Relaxed structures: InAs/In0.375Al0.625As0.125Sb0.875 on In0.875Al0.125As(001)

Each layer is strained to the substrate's lattice, and an alloy is one quasirandom cell.

Bulk In0.375Al0.625As0.125Sb0.875, strained in its (001) plane (10 Al, 2 As, 6 In and 14 Sb atoms), relaxed in r2SCAN+rVV10:
32
Lattice="8.5334 0 0 0 8.5334 0 0 0 12.8781" pbc="T T T"
Al 4.388 4.308 0.947
In 8.438 4.31 0.937
In 4.355 8.488 0.926
In 8.432 8.482 0.937
Sb 2.233 4.284 2.482
As 6.302 4.287 2.511
Sb 2.13 8.522 2.586
As 6.389 8.52 2.602
Al 6.364 2.156 3.894
Al 6.362 6.383 3.898
Al 2.158 2.168 4.068
Al 2.158 6.37 4.077
Sb 8.486 2.224 5.514
Sb 8.484 6.306 5.485
Sb 4.307 2.134 5.613
Sb 4.309 6.402 5.586
Al 4.281 4.287 7.169
Al 8.515 4.286 7.166
Al 4.281 8.515 7.172
In 8.522 8.514 7.171
Sb 2.132 4.347 8.727
Sb 6.399 4.352 8.732
Sb 2.228 8.455 8.833
Sb 6.307 8.451 8.832
In 6.368 2.166 10.42
Al 6.374 6.368 10.429
In 2.172 2.168 10.469
Al 2.169 6.365 10.46
Sb 8.515 6.396 11.964
Sb 8.508 2.128 12.137
Sb 4.298 6.296 12.069
Sb 4.303 2.23 12.24

A superlattice of the two layers (15 Al, 28 As, 33 In and 20 Sb atoms), relaxed in r2SCAN:
96
Lattice="8.5334 0 0 0 8.5334 0 0 0 37.7482" pbc="T T T"
In 4.289 0.013 0.748
In 8.504 0.012 0.7
In 8.5 4.255 0.745
In 4.291 4.255 0.75
As 2.118 0.007 2.244
As 6.41 0.008 2.297
As 2.127 4.261 2.257
As 6.397 4.26 2.316
In 2.127 2.131 3.811
In 6.401 2.129 3.85
In 2.128 6.404 3.799
In 6.401 6.406 3.836
As 0.008 2.133 5.374
As 4.255 2.132 5.368
As 0.007 6.401 5.365
As 4.256 6.402 5.359
In 0.002 4.269 6.911
In 4.264 4.269 6.908
In 0.002 8.532 6.91
In 4.263 8.532 6.908
As 2.133 8.532 8.449
As 6.4 -0.001 8.45
As 2.132 4.268 8.453
As 6.401 4.268 8.455
In 2.132 2.13 9.989
In 6.405 2.13 10
In 2.132 6.403 9.99
In 6.404 6.404 10.001
As 0.01 2.122 11.545
As 4.261 2.13 11.53
As 0.01 6.411 11.545
As 4.261 6.404 11.531
In 0.019 -0.001 13.113
In 4.254 0 13.076
In 0.018 4.267 13.07
In 4.254 4.267 13.064
As 2.139 4.268 14.635
As 6.4 4.268 14.574
As 6.385 8.532 14.611
As 2.157 -0.001 14.676
In 6.386 2.15 16.12
In 6.385 6.384 16.126
In 2.16 2.153 16.208
In 2.16 6.381 16.211
As 8.498 2.134 17.669
As 4.318 2.229 17.749
As 8.498 6.4 17.68
As 4.317 6.304 17.76
In 4.355 0.005 19.201
In 8.437 0.006 19.208
Al 4.385 4.261 19.166
In 8.44 4.261 19.212
Sb 2.248 4.255 20.737
As 6.284 4.258 20.76
Sb 2.131 0.014 20.861
As 6.391 0.01 20.871
Al 6.358 6.376 22.136
Al 6.358 2.159 22.177
Al 2.161 6.363 22.313
Al 2.161 2.174 22.36
Sb 8.484 6.305 23.73
Sb 8.482 2.226 23.793
Sb 4.307 6.399 23.836
Sb 4.309 2.134 23.9
Al 4.281 4.294 25.438
Al 8.513 4.295 25.431
Al 4.279 8.505 25.441
In 8.521 8.505 25.437
Sb 2.131 4.35 26.995
Sb 6.398 4.356 27.002
Sb 6.303 8.447 27.104
Sb 2.229 8.454 27.105
In 2.175 2.171 28.745
In 6.365 2.168 28.696
Al 2.171 6.363 28.729
Al 6.37 6.366 28.704
Sb 8.515 6.393 30.229
Sb 4.296 6.284 30.347
Sb 8.507 2.126 30.414
Sb 4.302 2.241 30.531
Al 4.382 4.315 32.133
In 8.441 4.315 32.087
In 4.35 8.481 32.074
In 8.438 8.471 32.089
Sb 2.214 4.299 33.667
As 6.318 4.296 33.679
Sb 2.131 8.507 33.746
As 6.389 8.509 33.746
Al 6.376 2.145 35.033
Al 6.376 6.392 35.08
Al 2.139 2.158 35.221
Al 2.14 6.38 35.284
Sb 4.31 2.136 36.702
Sb 8.475 2.156 36.668
Sb 4.315 6.399 36.745
Sb 8.471 6.378 36.71
